Relaxed structures: BaAl2Se2Te2

In BaAl2Se2Te2, a fraction x of the Al atoms was replaced by In. Every composition used one cell of 14 atoms with 4 of these sites, and the atoms and the lattice relaxed.

BaAl2Se2Te2 (Cccm), relaxed in vdW-DF3-opt1 (Quantum ESPRESSO):
{"group": "Cccm", "cell": {"a": 6.492, "b": 11.604, "c": 11.74}, "sites": [["Al", "8l", 0.0159, 0.2533, 0.5], ["Ba", "4a", 0, 0, 0.25], ["Se", "8k", 0.25, 0.25, 0.3398], ["Te", "8l", 0.2488, 0.0781, 0]]}

BaAl2Se2Te2 (Cccm), relaxed in r2SCAN+D3(BJ)-ATM (our DFT code):
{"group": "Cccm", "cell": {"a": 6.493, "b": 11.79, "c": 11.816}, "sites": [["Al", "8l", 0.0163, 0.2537, 0.5], ["Ba", "4a", 0, 0, 0.25], ["Se", "8k", 0.25, 0.25, 0.3424], ["Te", "8l", 0.2478, 0.0824, 0]]}

Ba2Al3InSe4Te4 (Pm), relaxed in PBEsol (our DFT code):
{"group": "Pm", "cell": {"a": 6.591, "b": 11.789, "c": 6.625, "beta": 119.6}, "sites": [["Al", "1a", 0.7583, 0, 0.4855], ["Al", "1b", 0.2716, 0.5, 0.5115], ["Al", "1b", 0.7295, 0.5, 0.4939], ["Ba", "2c", 0.006, 0.2519, 0.0052], ["In", "1a", 0.2443, 0, 0.5105], ["Se", "2c", 0.5011, 0.3419, 0.5042], ["Se", "2c", 0.9742, 0.1665, 0.4908], ["Te", "1a", 0.3309, 0, 0.1365], ["Te", "1a", 0.7015, 0, 0.8563], ["Te", "1b", 0.1673, 0.5, 0.8449], ["Te", "1b", 0.8343, 0.5, 0.1605]]}

Ba2Al3InSe4Te4 (Pm), relaxed in r2SCAN+D3(BJ)-ATM (our DFT code):
{"group": "Pm", "cell": {"a": 6.626, "b": 11.845, "c": 6.742, "beta": 119.18}, "sites": [["Al", "1a", 0.7606, 0, 0.4864], ["Al", "1b", 0.2693, 0.5, 0.5103], ["Al", "1b", 0.7272, 0.5, 0.4937], ["Ba", "2c", 0.0062, 0.252, 0.0053], ["In", "1a", 0.246, 0, 0.5103], ["Se", "2c", 0.4988, 0.344, 0.5037], ["Se", "2c", 0.9764, 0.1645, 0.492], ["Te", "1a", 0.3387, 0, 0.1463], ["Te", "1a", 0.6981, 0, 0.8472], ["Te", "1b", 0.1612, 0.5, 0.8347], ["Te", "1b", 0.8361, 0.5, 0.1691]]}

BaAlInSe2Te2 (Ama2), relaxed in PBEsol (our DFT code):
{"group": "Ama2", "cell": {"a": 11.803, "b": 11.504, "c": 6.723}, "sites": [["Al", "4b", 0.25, 0.241, 0.4848], ["Ba", "4a", 0, 0, 0.9932], ["In", "4b", 0.25, 0.2551, 0.0125], ["Se", "8c", 0.0851, 0.2434, 0.2717], ["Te", "4b", 0.25, 0.0686, 0.7404], ["Te", "4b", 0.25, 0.4256, 0.7256]]}

BaAlInSe2Te2 (Ama2), relaxed in vdW-DF3-opt1 (Quantum ESPRESSO):
{"group": "Ama2", "cell": {"a": 11.771, "b": 11.571, "c": 6.748}, "sites": [["Al", "4b", 0.25, 0.2408, 0.485], ["Ba", "4a", 0, 0, 0.993], ["In", "4b", 0.25, 0.253, 0.0124], ["Se", "8c", 0.084, 0.2425, 0.2724], ["Te", "4b", 0.25, 0.0677, 0.7375], ["Te", "4b", 0.25, 0.4242, 0.7273]]}

BaAlInSe2Te2 (Ama2), relaxed in r2SCAN+D3(BJ)-ATM (our DFT code):
{"group": "Ama2", "cell": {"a": 11.853, "b": 11.745, "c": 6.77}, "sites": [["Al", "4b", 0.25, 0.2582, 0.0152], ["Ba", "4a", 0, 0, 0.0071], ["In", "4b", 0.25, 0.245, 0.4874], ["Se", "8c", 0.0871, 0.2559, 0.2278], ["Te", "4b", 0.25, 0.0787, 0.7735], ["Te", "4b", 0.25, 0.4264, 0.7611]]}

Ba2AlIn3Se4Te4 (Pm), relaxed in PBEsol (our DFT code):
{"group": "Pm", "cell": {"a": 6.684, "b": 11.835, "c": 6.707, "beta": 118.65}, "sites": [["Al", "1a", 0.243, 0, 0.727], ["Ba", "2c", 0.9943, 0.248, 0.9989], ["In", "1a", 0.7564, 0, 0.2707], ["In", "1b", 0.2692, 0.5, 0.7523], ["In", "1b", 0.7275, 0.5, 0.2489], ["Se", "2c", 0.0263, 0.1634, 0.5172], ["Se", "2c", 0.4977, 0.3271, 0.0015], ["Te", "1a", 0.2994, 0, 0.1503], ["Te", "1a", 0.6714, 0, 0.8146], ["Te", "1b", 0.1743, 0.5, 0.3043], ["Te", "1b", 0.8221, 0.5, 0.6968]]}

Ba2AlIn3Se4Te4 (Pm), relaxed in r2SCAN+D3(BJ)-ATM (our DFT code):
{"group": "Pm", "cell": {"a": 6.797, "b": 11.892, "c": 6.822, "beta": 119.27}, "sites": [["Al", "1a", 0.2401, 0, 0.7248], ["Ba", "2c", 0.9941, 0.248, 0.9988], ["In", "1a", 0.7546, 0, 0.2676], ["In", "1b", 0.2714, 0.5, 0.7553], ["In", "1b", 0.7309, 0.5, 0.2504], ["Se", "2c", 0.0236, 0.1613, 0.5156], ["Se", "2c", 0.5004, 0.329, 0.0043], ["Te", "1a", 0.3025, 0, 0.1444], ["Te", "1a", 0.6631, 0, 0.815], ["Te", "1b", 0.174, 0.5, 0.3125], ["Te", "1b", 0.8274, 0.5, 0.6927]]}

BaIn2Se2Te2 (Cccm), relaxed in PBEsol (our DFT code) (doubtful: two programs disagree under PBEsol):
{"group": "Cccm", "cell": {"a": 6.949, "b": 11.519, "c": 11.86}, "sites": [["Ba", "4a", 0, 0, 0.25], ["In", "8l", 0.0116, 0.2603, 0.5], ["Se", "8k", 0.25, 0.25, 0.3288], ["Te", "8l", 0.2379, 0.0654, 0]]}

BaIn2Se2Te2 (Cccm), relaxed in vdW-DF3-opt1 (Quantum ESPRESSO):
{"group": "Cccm", "cell": {"a": 6.97, "b": 11.585, "c": 11.823}, "sites": [["Ba", "4a", 0, 0, 0.25], ["In", "8l", 0.0114, 0.2587, 0.5], ["Se", "8k", 0.25, 0.25, 0.3272], ["Te", "8l", 0.2411, 0.0651, 0]]}

BaIn2Se2Te2 (Cccm), relaxed in r2SCAN+D3(BJ)-ATM (our DFT code):
{"group": "Cccm", "cell": {"a": 7.006, "b": 11.748, "c": 11.913}, "sites": [["Ba", "4a", 0, 0, 0.25], ["In", "8l", 0.0117, 0.2595, 0.5], ["Se", "8k", 0.25, 0.25, 0.3306], ["Te", "8l", 0.2399, 0.0697, 0]]}
